Relaxed structures: V2CO2

In a sheet of V2CO2, one V atom in 8 was replaced by Sc or Fe. All runs used one cell of 20 atoms, in which the atoms and the in-plane lattice relaxed.

A sheet of V2CO2, spin-polarized, relaxed in PBEsol (VASP):
20
Lattice="6.1261 0 0 0 6.1261 0 0 0 17.1573" pbc="T T F"
O 0 0 6.489
O 3.063 0 6.489
O 0 3.063 6.489
O 3.063 3.063 6.489
V 0 1.532 7.383
V 3.063 1.532 7.383
V 0 4.595 7.383
V 3.063 4.595 7.383
C 1.532 1.532 8.579
C 4.595 1.532 8.579
C 1.532 4.595 8.579
C 4.595 4.595 8.579
V 1.532 0 9.774
V 4.595 0 9.774
V 1.532 3.063 9.774
V 4.595 3.063 9.774
O 0 0 10.668
O 3.063 0 10.668
O 0 3.063 10.668
O 3.063 3.063 10.668

Sc substituting for V in a sheet of V2CO2, 1 in 8, spin-polarized, relaxed in PBEsol (VASP):
20
Lattice="6.2222 0 0 0 6.2086 0 0 0 17.1573" pbc="T T F"
O 3.138 0 6.515
O 6.195 0 6.515
O 3.193 3.104 6.48
O 6.141 3.104 6.48
V 3.143 1.561 7.369
V 6.19 1.561 7.369
V 3.143 4.647 7.369
V 6.19 4.647 7.369
C 1.556 1.618 8.454
C 1.556 4.59 8.454
C 4.667 1.541 8.599
C 4.667 4.668 8.599
V 1.556 3.104 9.648
V 4.667 3.104 9.757
Sc 1.556 0 9.925
V 4.667 0 9.85
O 0.036 3.104 10.577
O 3.075 3.104 10.577
O 3.288 0 10.834
O 6.045 0 10.834

Fe substituting for V in a sheet of V2CO2, 1 in 8, spin-polarized, relaxed in PBEsol (VASP):
20
Lattice="6.0984 0 0 0 6.1399 0 0 0 17.1573" pbc="T T F"
O 0.014 0 6.514
O 3.035 0 6.514
O 0.01 3.07 6.475
O 3.04 3.07 6.475
V 0.004 1.545 7.388
V 3.045 1.545 7.388
V 0.004 4.595 7.388
V 3.045 4.595 7.388
C 1.525 1.552 8.575
C 4.574 1.562 8.577
C 1.525 4.588 8.575
C 4.574 4.578 8.577
Fe 1.525 0 9.713
V 4.574 0 9.787
V 1.525 3.07 9.764
V 4.574 3.07 9.783
O 3.122 0 10.675
O 6.026 0 10.675
O 3.051 3.07 10.67
O 6.097 3.07 10.67
